Relaxed point defects in CsScO2 (P63/mmc)

Each is one defect in a periodic cell, named by the atoms that it adds and removes. Nearby atoms may have rearranged, and its site needn't be the most stable one. Unless it was free, the lattice is the bulk crystal's, which may come from another functional.

One O vacancy (Cs18O35Sc18, charge +2), loosely relaxed in r2SCAN:
71
Lattice="10.0041 0 0 5.002 8.6638 0 0 0 13.4017" pbc="T T T"
Sc 5.004 2.874 0.019
Sc 6.685 5.785 0.021
Sc 10.005 5.779 0.022
Sc 13.328 5.784 0.02
Sc 8.341 8.662 0.023
Sc 11.669 8.662 0.02
O 3.337 1.976 1.039
O 6.672 1.976 1.038
O 5.004 4.814 0.999
O 8.292 4.789 1.036
O 11.718 4.79 1.038
O 6.627 7.674 1.038
O 13.385 7.679 1.038
O 10.004 7.7 1.06
Cs 5.016 0.971 3.356
Cs 3.349 3.861 3.356
Cs 6.674 3.859 3.357
Cs 5.01 6.734 3.356
Cs 8.349 6.74 3.364
Cs 11.682 6.744 3.357
Cs 1.681 0.965 3.476
Cs 8.336 0.965 3.48
Cs 10.008 3.867 3.477
O 3.328 1.915 5.633
O 6.678 1.914 5.635
O 10.006 1.924 5.633
O 5.004 4.813 5.64
O 8.351 4.812 5.636
O 11.659 4.811 5.634
O 6.676 7.711 5.634
O 10.007 7.701 5.65
O 13.335 7.713 5.634
Sc 0.002 0.002 6.715
Sc 1.666 2.885 6.716
Sc 5.003 2.888 6.675
Sc 8.341 2.886 6.715
Sc 3.337 5.775 6.671
Sc 6.671 5.776 6.675
Sc 10.006 5.788 6.699
Sc 8.349 8.657 6.697
Sc 11.663 8.657 6.699
O 5.002 0.968 7.745
O 3.333 3.849 7.734
O 6.674 3.848 7.735
O 5.003 6.741 7.734
O 8.334 6.737 7.744
O 11.679 6.734 7.745
O 1.664 0.964 7.752
O 8.345 0.967 7.751
O 10.005 3.843 7.752
Cs 3.33 1.921 9.956
Cs 6.659 1.909 9.953
Cs 5.001 4.804 10.011
Cs 8.338 4.818 9.957
Cs 11.656 4.81 9.955
Cs 6.671 7.691 9.957
Cs 13.324 7.703 9.953
Cs 10.006 7.691 10.121
Cs 10.003 1.919 10.173
O 3.356 3.862 12.291
O 6.651 3.861 12.292
O 5.003 6.716 12.291
O 5.004 0.956 12.389
O 8.343 6.742 12.387
O 11.669 6.742 12.389
O 1.582 1.013 12.515
O 8.423 1.012 12.512
O 10.005 3.749 12.515
Sc 1.87 3.004 13.279
Sc 8.138 3.002 13.28
Sc 5.003 8.433 13.28

One O vacancy (Cs18O35Sc18, charge +1, atomic moments summing to 0.3 μB), loosely relaxed in r2SCAN:
71
Lattice="10.0041 0 0 5.002 8.6638 0 0 0 13.4017" pbc="T T T"
Sc 3.339 0 0.008
Sc 6.67 0 0.008
Sc 5.004 2.872 0.009
Sc 6.687 5.786 0.014
Sc 10.007 5.78 0.008
Sc 13.327 5.785 0.011
O 3.351 1.948 1.043
O 6.658 1.948 1.044
O 5.004 4.814 1.018
O 8.305 4.814 1.038
O 11.701 4.816 1.041
O 6.654 7.673 1.039
O 13.354 7.678 1.043
O 10.004 7.7 1.057
Cs 1.67 0.968 3.411
Cs 5.01 0.969 3.364
Cs 8.352 0.966 3.413
Cs 3.339 3.856 3.358
Cs 6.679 3.855 3.36
Cs 10.014 3.853 3.413
Cs 5.01 6.748 3.36
Cs 8.343 6.742 3.371
Cs 11.682 6.74 3.366
O 3.336 1.924 5.644
O 6.673 1.924 5.645
O 10.007 1.926 5.645
O 5.004 4.814 5.649
O 8.34 4.813 5.645
O 11.673 4.813 5.645
O 6.672 7.701 5.645
O 10.007 7.701 5.65
O 13.34 7.702 5.646
Sc 0.003 0.002 6.705
Sc 1.668 2.887 6.705
Sc 5.004 2.889 6.686
Sc 8.34 2.888 6.706
Sc 3.338 5.775 6.687
Sc 6.67 5.775 6.688
Sc 10.006 5.784 6.699
Sc 8.346 8.66 6.698
Sc 11.667 8.66 6.698
O 5.003 0.962 7.748
O 3.334 3.849 7.747
O 6.674 3.849 7.748
O 5.004 6.742 7.748
O 8.34 6.74 7.748
O 11.672 6.739 7.748
O 1.668 0.963 7.752
O 8.341 0.964 7.751
O 10.006 3.849 7.752
Cs 3.33 1.916 9.985
Cs 6.666 1.916 9.986
Cs 4.997 4.807 10.039
Cs 8.335 4.809 9.988
Cs 11.664 4.81 9.987
Cs 6.668 7.694 9.989
Cs 13.329 7.696 9.987
Cs 9.998 1.92 10.132
Cs 10.003 7.694 10.098
O 6.663 3.847 12.314
O 3.34 3.851 12.316
O 4.999 6.735 12.314
O 1.617 0.992 12.441
O 5.003 0.957 12.361
O 8.389 0.992 12.438
O 10.005 3.791 12.441
O 8.342 6.741 12.36
O 11.669 6.741 12.361
Sc 1.801 2.965 13.323
Sc 8.204 2.966 13.322
Sc 5.003 8.51 13.324

One Cs vacancy (Cs17O36Sc18, charge -1), loosely relaxed in r2SCAN:
71
Lattice="10.0041 0 0 5.002 8.6638 0 0 0 13.4017" pbc="T T T"
Sc 3.33 0.001 0.004
Sc 6.672 0.005 0.005
Sc 10.008 5.773 0.004
O 5.002 4.815 1.046
O 3.345 1.93 1.06
O 6.656 1.93 1.061
O 10.005 1.926 1.061
O 8.328 4.822 1.058
O 11.678 4.823 1.06
O 6.672 7.691 1.061
O 10.002 7.703 1.058
O 13.336 7.691 1.061
Cs 1.679 0.97 3.348
Cs 5.009 0.97 3.349
Cs 8.34 0.971 3.346
Cs 3.343 3.853 3.348
Cs 6.672 3.856 3.348
Cs 10.01 3.86 3.347
Cs 5.01 6.744 3.349
Cs 8.344 6.747 3.347
Cs 11.674 6.749 3.349
O 3.344 1.93 5.633
O 6.657 1.928 5.633
O 10.004 1.926 5.631
O 5.002 4.813 5.647
O 8.328 4.823 5.634
O 11.679 4.822 5.635
O 6.672 7.691 5.635
O 10.002 7.701 5.637
O 13.337 7.693 5.632
Sc 3.329 0.003 6.689
Sc 6.672 0.004 6.691
Sc 10.003 0.019 6.715
Sc 5.002 2.883 6.7
Sc 8.353 2.881 6.709
Sc 11.657 2.878 6.713
Sc 6.674 5.779 6.699
Sc 10.005 5.772 6.691
Sc 13.335 5.782 6.696
O 1.681 0.956 7.704
O 5.003 0.962 7.744
O 8.321 0.956 7.703
O 3.327 3.849 7.742
O 6.676 3.847 7.741
O 10.003 3.867 7.703
O 5.001 6.748 7.741
O 8.335 6.741 7.744
O 11.671 6.739 7.743
Cs 3.225 1.909 10.045
Cs 6.769 1.915 10.046
Cs 8.388 4.726 10.044
Cs 11.607 4.724 10.047
Cs 4.997 4.81 10.046
Cs 10.003 7.697 10.045
Cs 6.623 7.799 10.047
Cs 13.373 7.787 10.045
O 8.337 6.741 12.35
O 1.681 0.956 12.391
O 5.003 0.962 12.351
O 8.321 0.954 12.392
O 3.328 3.847 12.351
O 6.676 3.848 12.354
O 10.003 3.868 12.393
O 5.001 6.746 12.353
O 11.671 6.74 12.352
Sc 10.001 0.019 13.381
Sc 5.001 2.884 13.394
Sc 8.35 2.882 13.383
Sc 11.658 2.877 13.382
Sc 6.673 5.783 13.396
Sc 13.334 5.78 13.398

One Sc vacancy (Cs18O36Sc17, charge -3), loosely relaxed in r2SCAN:
71
Lattice="10.0041 0 0 5.002 8.6638 0 0 0 13.4017" pbc="T T T"
Sc 3.297 0.001 0.011
Sc 1.656 2.849 0.011
Sc 10.005 5.775 0.03
O 8.359 4.825 1.043
O 11.656 4.828 1.039
O 10.008 7.681 1.041
O 3.345 1.932 1.128
O 6.66 1.933 1.113
O 5.009 4.798 1.111
O 13.059 7.539 1.147
O 10.005 2.25 1.16
O 6.951 7.537 1.16
Cs 8.382 0.96 3.077
Cs 5.017 6.779 3.068
Cs 1.668 0.969 3.201
Cs 5.018 0.965 3.31
Cs 3.341 3.873 3.309
Cs 6.69 3.867 3.333
Cs 10.022 3.882 3.356
Cs 8.373 6.737 3.358
Cs 11.672 6.734 3.373
O 3.33 1.923 5.633
O 6.673 1.925 5.634
O 5.004 4.815 5.634
O 10.006 1.931 5.659
O 8.341 4.814 5.675
O 11.668 4.815 5.677
O 6.676 7.7 5.658
O 10.005 7.697 5.676
O 13.335 7.699 5.659
Sc 0.001 0 6.698
Sc 6.683 0.002 6.693
Sc 1.66 2.876 6.703
Sc 5.002 2.888 6.678
Sc 8.345 2.874 6.699
Sc 3.343 5.786 6.692
Sc 6.661 5.789 6.698
Sc 10.004 5.775 6.718
Sc 8.324 8.662 6.702
O 1.672 0.964 7.736
O 5.001 0.967 7.72
O 8.331 0.962 7.737
O 3.338 3.848 7.719
O 6.665 3.848 7.722
O 4.999 6.732 7.736
O 10.003 3.848 7.762
O 8.333 6.739 7.762
O 11.677 6.74 7.762
Cs 3.332 1.926 10.019
Cs 6.642 1.919 10.042
Cs 4.984 4.786 10.042
Cs 8.321 4.798 10.061
Cs 11.663 4.791 10.088
Cs 9.991 7.696 10.087
Cs 13.341 7.699 10.184
Cs 9.988 1.881 10.332
Cs 6.622 7.705 10.325
O 1.95 1.124 12.25
O 8.061 1.125 12.238
O 5.005 6.416 12.237
O 10.002 3.865 12.285
O 8.35 6.731 12.283
O 11.667 6.732 12.267
O 5.002 0.982 12.354
O 3.353 3.836 12.356
O 6.651 3.838 12.352
Sc 5.005 2.888 13.364
Sc 8.356 2.86 13.4
Sc 6.653 5.803 13.399
Sc 13.355 5.816 13.385
Sc 11.714 8.662 13.385

One Sc vacancy (Cs18O36Sc17, charge -2, atomic moments summing to 0.8 μB), loosely relaxed in r2SCAN:
71
Lattice="10.0041 0 0 5.002 8.6638 0 0 0 13.4017" pbc="T T T"
Sc 3.333 0.003 0.01
Sc 1.669 2.881 0.014
Sc 10.005 5.775 0.012
O 8.351 4.823 1.05
O 11.663 4.822 1.048
O 10.007 7.69 1.046
O 3.353 1.935 1.113
O 6.655 1.939 1.099
O 5.008 4.791 1.097
O 6.955 7.535 1.148
O 13.061 7.539 1.138
O 10.004 2.256 1.151
Cs 8.37 0.96 3.124
Cs 5.014 6.771 3.112
Cs 1.667 0.967 3.238
Cs 5.019 0.967 3.326
Cs 3.348 3.866 3.327
Cs 6.684 3.864 3.346
Cs 10.015 3.878 3.379
Cs 8.364 6.741 3.38
Cs 11.67 6.744 3.386
O 3.326 1.92 5.633
O 6.677 1.92 5.633
O 5.002 4.821 5.634
O 10.006 1.928 5.653
O 8.344 4.817 5.672
O 11.666 4.817 5.673
O 6.673 7.701 5.652
O 10.004 7.693 5.674
O 13.338 7.7 5.652
Sc 0 -0.001 6.698
Sc 6.682 0.001 6.693
Sc 5.002 2.887 6.675
Sc 8.344 2.875 6.698
Sc 11.664 2.878 6.705
Sc 3.342 5.785 6.692
Sc 6.662 5.787 6.698
Sc 10.005 5.775 6.721
Sc 8.324 8.661 6.704
O 1.669 0.963 7.746
O 5.001 0.969 7.722
O 8.334 0.962 7.743
O 3.341 3.844 7.723
O 6.663 3.846 7.723
O 5.001 6.735 7.743
O 10.003 3.842 7.762
O 8.329 6.742 7.763
O 11.679 6.742 7.762
Cs 3.337 1.926 10.003
Cs 6.64 1.916 10.02
Cs 4.986 4.786 10.02
Cs 8.327 4.801 10.047
Cs 11.663 4.793 10.071
Cs 9.992 7.698 10.071
Cs 13.343 7.699 10.161
Cs 9.988 1.895 10.282
Cs 6.634 7.695 10.27
O 8.057 1.13 12.244
O 5.008 6.409 12.243
O 5 0.974 12.349
O 1.949 1.123 12.262
O 3.345 3.839 12.349
O 6.658 3.841 12.344
O 10.004 3.874 12.299
O 8.357 6.726 12.295
O 11.658 6.728 12.284
Sc 5.005 2.888 13.384
Sc 8.34 2.88 13.397
Sc 6.664 5.777 13.391
Sc 13.342 5.795 13.388
Sc 11.692 8.658 13.389

One interstitial O atom (Cs18O37Sc18, charge -2), loosely relaxed in r2SCAN:
73
Lattice="10.0041 0 0 5.002 8.6638 0 0 0 13.4017" pbc="T T T"
Sc 3.339 0.191 0.337
O 3.332 2.329 0.552
O 6.686 2.027 1.036
O 9.992 2.03 1.036
O 5.013 4.838 0.99
O 11.66 4.834 0.986
O 6.506 7.617 1.024
O 10.173 7.615 1.021
O 13.339 7.732 1.044
O 8.337 4.831 1.053
O 3.34 0.544 2.207
Cs 3.344 3.54 2.997
Cs 8.372 0.94 3.148
Cs 8.331 6.766 3.239
Cs 4.965 6.628 3.29
Cs 11.717 6.621 3.289
Cs 6.677 3.834 3.394
Cs 10.01 3.827 3.405
Cs 1.47 0.852 3.731
Cs 5.195 0.856 3.73
O 5.012 4.8 5.683
O 8.34 4.806 5.719
O 11.668 4.799 5.685
O 13.34 7.719 5.67
O 3.336 1.901 5.757
O 6.712 1.969 5.796
O 9.967 1.969 5.802
O 6.673 7.668 5.774
O 10.003 7.668 5.771
Sc 3.338 5.761 6.679
Sc 6.678 5.78 6.739
Sc 10.001 5.78 6.74
Sc 1.674 2.901 6.766
Sc 4.999 2.901 6.758
Sc 8.337 2.9 6.762
Sc 11.7 8.646 6.781
Sc 14.981 8.645 6.782
Sc 8.339 8.653 6.825
O 8.337 0.919 7.833
O 1.663 0.961 7.826
O 5.011 0.96 7.825
O 3.339 3.87 7.784
O 6.657 3.874 7.812
O 10.022 3.876 7.815
O 4.972 6.743 7.774
O 8.339 6.728 7.822
O 11.706 6.743 7.774
Cs 5.021 4.866 9.989
Cs 11.656 4.863 10.001
Cs 6.668 1.943 10.064
Cs 9.996 1.945 10.064
Cs 8.333 4.844 10.069
Cs 13.336 7.721 10.104
Cs 6.681 7.74 10.167
Cs 9.985 7.737 10.171
Cs 3.33 1.969 10.258
O 3.359 4.14 12.086
O 8.337 1.007 12.337
O 6.722 3.907 12.26
O 9.951 3.902 12.258
O 4.996 6.802 12.287
O 11.683 6.797 12.284
O 1.566 0.996 12.358
O 5.101 0.999 12.357
O 8.337 6.733 12.365
Sc 5.106 2.977 13.305
Sc 11.555 2.968 13.312
Sc 13.338 5.796 13.291
Sc 6.665 0.018 13.394
Sc 10.009 0.013 13.396
Sc 8.332 2.946 13.377
Sc 9.99 5.847 13.377
Sc 6.687 5.851 13.374

One interstitial O atom (Cs18O37Sc18, charge -1, atomic moments summing to 0.9 μB), loosely relaxed in r2SCAN:
73
Lattice="10.0041 0 0 5.002 8.6638 0 0 0 13.4017" pbc="T T T"
Sc 5.003 8.644 0.001
Sc 11.672 8.648 0.001
Sc 3.338 0.069 0.116
O 3.333 2.31 0.769
O 6.691 1.985 1.04
O 9.988 1.988 1.041
O 5.021 4.825 1.013
O 8.338 4.823 1.04
O 11.652 4.822 1.009
O 6.525 7.588 1.018
O 10.153 7.587 1.016
O 13.339 7.713 1.051
O 3.341 0.683 1.976
Cs 8.35 0.962 3.198
Cs 3.345 3.699 3.157
Cs 8.338 6.84 3.188
Cs 4.984 6.685 3.331
Cs 11.706 6.685 3.334
Cs 6.69 3.887 3.376
Cs 9.995 3.875 3.387
Cs 1.522 0.924 3.722
Cs 5.159 0.917 3.721
O 3.338 1.926 5.742
O 5.005 4.811 5.678
O 8.34 4.827 5.694
O 11.673 4.81 5.678
O 6.669 7.693 5.74
O 10.007 7.69 5.741
O 13.341 7.731 5.674
O 6.709 1.975 5.77
O 9.969 1.973 5.774
Sc 8.338 2.91 6.745
Sc 3.337 5.778 6.696
Sc 6.679 5.794 6.72
Sc 10.001 5.793 6.724
Sc 3.337 -0.001 6.801
Sc 5.006 2.918 6.763
Sc 11.671 2.917 6.767
Sc 11.699 8.659 6.782
Sc 14.982 8.658 6.781
O 8.337 0.945 7.824
O 1.667 0.97 7.817
O 5.007 0.97 7.816
O 3.338 3.878 7.786
O 6.66 3.886 7.805
O 10.019 3.887 7.807
O 4.984 6.749 7.774
O 8.339 6.743 7.805
O 11.695 6.75 7.776
Cs 5.003 4.844 10.014
Cs 11.666 4.838 10.021
Cs 6.667 1.934 10.066
Cs 9.995 1.936 10.065
Cs 8.332 4.834 10.061
Cs 6.671 7.718 10.114
Cs 9.996 7.72 10.118
Cs 13.337 7.714 10.085
Cs 3.329 1.949 10.16
O 3.349 3.987 12.223
O 8.338 0.978 12.344
O 6.701 3.868 12.293
O 9.974 3.864 12.291
O 4.981 6.761 12.299
O 11.698 6.758 12.297
O 1.634 0.965 12.382
O 5.033 0.966 12.38
O 8.337 6.76 12.373
Sc 3.336 5.767 13.336
Sc 5.106 2.947 13.351
Sc 8.335 2.908 13.386
Sc 11.559 2.941 13.358
Sc 6.67 5.813 13.381
Sc 10.008 5.812 13.384

One interstitial Cs atom (Cs19O36Sc18, charge +2, atomic moments summing to 0.9 μB), loosely relaxed in r2SCAN:
73
Lattice="10.0041 0 0 5.002 8.6638 0 0 0 13.4017" pbc="T T T"
O 6.65 7.709 0.805
O 11.734 4.773 0.934
O 3.396 1.896 0.977
O 6.777 1.86 0.971
O 5.057 4.765 0.973
O 8.336 4.831 0.988
O 9.987 7.685 0.988
O 10.162 2.513 1.134
O 12.91 7.263 1.121
Cs 9.309 0.394 1.614
Cs 5.024 0.971 3.218
Cs 6.679 3.843 3.213
Cs 3.321 3.879 3.177
Cs 8.293 6.773 3.176
Cs 9.983 3.888 3.505
Cs 11.629 6.753 3.493
Cs 1.72 1.016 3.709
Cs 5 6.662 3.733
Cs 8.179 1.074 4.291
O 3.319 1.954 5.711
O 4.969 4.814 5.715
O 8.298 4.808 5.676
O 11.66 4.824 5.707
O 6.644 7.721 5.704
O 9.991 7.739 5.678
O 6.522 2.002 5.832
O 10.062 1.972 5.792
O 13.322 7.636 5.793
Sc 3.348 0.005 6.722
Sc 4.933 2.929 6.71
Sc 6.676 5.765 6.72
Sc 9.974 5.796 6.73
Sc 11.671 2.937 6.767
Sc 13.294 5.756 6.766
Sc 8.294 3.001 6.865
Sc 11.55 8.646 6.866
Sc 5.024 8.655 6.856
O 8.327 6.744 7.74
O 4.955 0.922 7.828
O 1.669 0.953 7.798
O 8.312 0.983 7.782
O 3.296 3.873 7.812
O 6.688 3.914 7.825
O 9.963 3.903 7.799
O 5.015 6.749 7.797
O 11.605 6.746 7.803
Cs 6.725 7.664 9.817
Cs 3.37 1.913 10
Cs 10.018 1.939 9.973
Cs 5.022 4.777 9.997
Cs 11.669 4.799 10.043
Cs 13.326 7.664 9.971
Cs 6.7 1.902 10.092
Cs 8.356 4.811 10.082
Cs 10.004 7.678 10.079
O 1.832 0.999 12.173
O 5.053 6.569 12.17
O 5.069 0.916 12.318
O 3.418 3.796 12.297
O 6.74 3.807 12.318
O 10.022 3.862 12.271
O 8.375 6.713 12.306
O 11.661 6.71 12.267
O 8.585 0.813 12.396
Sc 5.393 8.433 12.68
Sc 1.804 2.927 13.329
Sc 8.388 3 13.324
Sc 3.366 5.628 13.324
Sc 6.734 5.705 13.335
Sc 10.053 5.741 13.343
Sc 8.425 8.641 13.339
Sc 11.595 8.555 13.323
Sc 5.084 2.836 13.354

One interstitial Sc atom (Cs18O36Sc19, charge +3), loosely relaxed in r2SCAN:
73
Lattice="10.0041 0 0 5.002 8.6638 0 0 0 13.4017" pbc="T T T"
Sc 5.065 2.922 0.007
Sc 8.273 2.923 0.009
Sc 6.669 5.701 0.01
O 6.671 1.94 1.007
O 5.016 4.802 1.006
O 8.321 4.805 1.005
O 11.671 4.824 0.983
O 10.016 7.696 0.984
O 13.331 7.694 0.984
O 3.351 1.925 1.104
O 9.997 1.942 1.106
O 6.661 7.683 1.107
Sc 1.667 0.961 1.243
Cs 5.005 0.972 3.376
Cs 8.344 0.969 3.374
Cs 3.336 3.85 3.374
Cs 6.681 3.852 3.442
Cs 10.011 3.861 3.386
Cs 5.003 6.744 3.38
Cs 8.347 6.741 3.381
Cs 11.681 6.738 3.416
Cs 1.676 0.969 4.063
O 3.366 1.942 5.718
O 6.67 1.926 5.661
O 9.975 1.937 5.719
O 5.004 4.811 5.661
O 8.336 4.812 5.661
O 11.672 4.799 5.654
O 6.667 7.669 5.718
O 9.993 7.707 5.653
O 13.351 7.708 5.654
Sc 6.67 0.001 6.689
Sc 5.017 2.895 6.712
Sc 8.323 2.893 6.71
Sc 3.337 5.774 6.689
Sc 6.669 5.761 6.71
Sc 10.004 5.775 6.69
Sc 11.672 2.942 6.793
Sc 8.386 8.635 6.792
Sc 14.957 8.634 6.792
O 11.673 6.738 7.727
O 5.011 0.949 7.774
O 8.327 0.949 7.776
O 1.669 0.963 7.791
O 3.327 3.864 7.774
O 6.671 3.85 7.76
O 10.012 3.863 7.773
O 4.986 6.735 7.775
O 8.352 6.738 7.773
Cs 11.66 4.828 9.934
Cs 10.013 7.678 9.934
Cs 13.317 7.683 9.935
Cs 3.334 1.923 9.989
Cs 6.66 1.92 10.003
Cs 9.995 1.923 9.992
Cs 4.992 4.803 10.003
Cs 8.339 4.811 10.003
Cs 6.664 7.687 9.992
O 5.041 0.955 12.313
O 8.303 0.954 12.315
O 3.345 3.881 12.317
O 9.992 3.887 12.312
O 4.977 6.705 12.312
O 8.363 6.711 12.314
O 6.669 3.849 12.375
O 11.673 6.738 12.352
O 1.665 0.958 12.591
Sc 11.665 3.201 13.157
Sc 8.611 8.508 13.155
Sc 14.737 8.499 13.155
Sc 10.012 5.782 13.375
Sc 13.327 5.779 13.375
Sc 11.675 8.65 13.375

O in place of one Cs atom (Cs17O37Sc18, charge -1), loosely relaxed in r2SCAN:
72
Lattice="10.0041 0 0 5.002 8.6638 0 0 0 13.4017" pbc="T T T"
Sc 0.01 0.01 0.002
Sc 5 2.88 0.006
Sc 11.654 2.877 0.001
Sc 6.674 5.763 0.019
Sc 10.008 5.77 0.012
Sc 13.34 5.783 0.003
Sc 8.336 8.66 0.034
Sc 11.681 8.66 0.009
O 3.344 1.925 1.085
O 6.659 1.928 1.075
O 10.003 1.924 1.078
O 5.004 4.809 1.069
O 8.333 4.812 1.077
O 11.68 4.816 1.08
O 6.67 7.683 1.091
O 10.012 7.696 1.083
O 13.334 7.69 1.082
Cs 4.993 0.979 3.319
Cs 3.33 3.866 3.326
Cs 9.994 3.865 3.331
Cs 8.326 6.745 3.325
Cs 1.653 0.978 3.446
Cs 8.332 0.982 3.356
Cs 6.656 3.866 3.367
Cs 4.997 6.759 3.375
Cs 11.663 6.753 3.352
O 6.608 1.971 5.604
O 4.982 4.832 5.641
O 8.292 4.836 5.631
O 11.659 4.831 5.613
O 9.952 7.715 5.601
O 3.303 1.941 5.661
O 9.987 1.933 5.712
O 6.65 7.728 5.698
O 13.33 7.734 5.66
Sc 6.641 0.03 6.686
Sc 4.961 2.892 6.693
Sc 8.29 2.901 6.72
Sc 11.635 3.019 6.692
Sc 6.635 5.791 6.702
Sc 9.967 5.784 6.696
Sc 13.332 5.816 6.71
Sc 8.4 8.611 6.655
Sc 9.919 0.046 6.799
O 4.973 0.962 7.727
O 8.138 1 7.682
O 3.3 3.897 7.737
O 9.991 3.938 7.684
O 4.967 6.716 7.744
O 8.35 6.748 7.738
O 11.647 6.76 7.72
O 1.85 1.074 7.755
O 6.641 3.867 7.751
O 0.625 0.965 8.584
Cs 10.037 7.69 10.044
Cs 13.491 7.909 10.035
Cs 3.128 1.891 10.123
Cs 6.675 1.912 10.054
Cs 8.436 4.63 10.063
Cs 4.979 4.797 10.05
Cs 11.646 4.786 10.055
Cs 6.724 7.626 10.132
O 1.683 0.931 12.434
O 4.993 0.956 12.375
O 8.318 0.96 12.417
O 3.33 3.847 12.375
O 6.671 3.845 12.368
O 10.017 3.861 12.411
O 5.008 6.734 12.382
O 8.358 6.722 12.391
O 11.683 6.741 12.366
Sc 8.348 2.869 13.392

O in place of one Cs atom (Cs17O37Sc18, charge -3), loosely relaxed in r2SCAN:
72
Lattice="10.0041 0 0 5.002 8.6638 0 0 0 13.4017" pbc="T T T"
Sc 1.649 2.839 0
Sc 3.335 5.738 0.023
Sc 6.661 5.725 0.031
Sc 9.999 5.737 0.004
Sc 5.002 8.648 0.036
Sc 8.327 8.632 0.034
Sc 11.671 8.63 0.031
O 3.349 1.904 1.08
O 6.649 1.907 1.077
O 9.997 1.896 1.093
O 5.001 4.77 1.063
O 8.322 4.766 1.072
O 11.673 4.773 1.074
O 6.668 7.64 1.098
O 13.328 7.649 1.095
O 10.003 7.678 1.074
Cs 5.017 0.989 3.296
Cs 3.348 3.893 3.298
Cs 6.672 3.888 3.332
Cs 10.012 3.863 3.333
Cs 8.359 6.744 3.301
Cs 11.67 6.747 3.313
Cs 1.674 0.982 3.543
Cs 8.351 0.984 3.505
Cs 5.012 6.79 3.476
O 3.447 2.08 5.479
O 6.621 2.058 5.523
O 6.902 7.613 5.523
O 13.139 7.647 5.538
O 10.021 7.735 5.548
O 5.011 4.92 5.623
O 8.34 4.871 5.593
O 11.68 4.888 5.571
O 9.989 2.088 5.702
Sc 3.394 0.014 6.606
Sc 6.652 0.029 6.62
Sc 4.997 2.948 6.64
Sc 11.697 3.026 6.64
Sc 8.309 2.99 6.658
Sc 10.016 5.824 6.66
Sc 6.684 5.899 6.666
Sc 13.353 5.917 6.666
Sc 10.029 0.367 7.466
O 1.938 1.116 7.461
O 8.089 1.107 7.587
O 5 1.021 7.678
O 3.329 3.935 7.709
O 6.672 3.928 7.727
O 10.039 3.99 7.684
O 5.009 6.83 7.735
O 8.385 6.792 7.733
O 11.647 6.802 7.735
O 10.123 0.816 9.349
Cs 2.856 1.797 9.949
Cs 6.824 1.831 9.975
Cs 4.961 4.618 9.986
Cs 8.44 4.592 10.022
Cs 11.605 4.791 10.028
Cs 9.958 7.733 9.992
Cs 6.64 7.51 10.171
Cs 13.384 7.684 10.157
O 4.991 0.929 12.371
O 3.316 3.813 12.369
O 6.669 3.809 12.363
O 10.01 3.83 12.419
O 4.992 6.678 12.417
O 8.354 6.688 12.408
O 11.652 6.699 12.404
O 1.684 0.891 12.49
O 8.301 0.909 12.473
Sc 4.991 2.834 13.376
Sc 8.339 2.829 13.399

O in place of one Cs atom (Cs17O37Sc18, charge -2, atomic moments summing to 0.9 μB), loosely relaxed in r2SCAN:
72
Lattice="10.0041 0 0 5.002 8.6638 0 0 0 13.4017" pbc="T T T"
Sc 1.652 2.862 -0.001
Sc 3.338 5.764 0.018
Sc 6.67 5.752 0.021
Sc 10.004 5.756 0.011
Sc 8.334 8.65 0.026
Sc 11.678 8.648 0.022
Sc 5.012 8.663 0.019
O 3.348 1.916 1.08
O 6.659 1.918 1.077
O 10.003 1.911 1.086
O 5.003 4.795 1.064
O 8.332 4.797 1.077
O 11.677 4.799 1.08
O 6.671 7.668 1.092
O 10.009 7.686 1.078
O 13.333 7.674 1.088
Cs 5.006 0.979 3.305
Cs 3.344 3.877 3.325
Cs 6.666 3.881 3.336
Cs 10.005 3.859 3.349
Cs 8.342 6.748 3.328
Cs 11.675 6.753 3.336
Cs 8.344 0.978 3.436
Cs 5.004 6.772 3.445
Cs 1.667 0.98 3.467
O 3.381 2.008 5.558
O 6.622 2.012 5.562
O 8.312 4.841 5.61
O 11.681 4.845 5.603
O 4.997 4.87 5.637
O 6.739 7.683 5.627
O 9.996 7.713 5.567
O 13.267 7.698 5.632
O 9.99 1.965 5.726
Sc 6.642 0.01 6.646
Sc 8.379 8.654 6.637
Sc 4.983 2.912 6.661
Sc 8.293 2.942 6.701
Sc 11.676 2.978 6.705
Sc 6.659 5.848 6.684
Sc 9.998 5.793 6.677
Sc 13.343 5.863 6.691
Sc 9.992 0.211 7.051
O 1.888 1.033 7.597
O 8.103 1.03 7.634
O 4.99 0.988 7.7
O 3.322 3.892 7.736
O 6.662 3.887 7.741
O 10.013 3.96 7.676
O 4.993 6.763 7.749
O 8.368 6.758 7.731
O 11.647 6.768 7.734
O 10.206 0.986 9.002
Cs 3.071 1.872 10.021
Cs 6.715 1.898 10.005
Cs 8.423 4.615 10.043
Cs 4.983 4.754 10.024
Cs 11.638 4.757 10.045
Cs 10.002 7.685 10.018
Cs 6.667 7.622 10.099
Cs 13.439 7.814 10.095
O 4.995 0.945 12.369
O 8.312 0.939 12.439
O 3.328 3.832 12.371
O 6.671 3.83 12.367
O 10.014 3.85 12.417
O 5.002 6.714 12.395
O 8.352 6.709 12.391
O 11.674 6.723 12.38
O 1.687 0.92 12.454
Sc 4.997 2.862 13.396
Sc 8.346 2.851 13.398
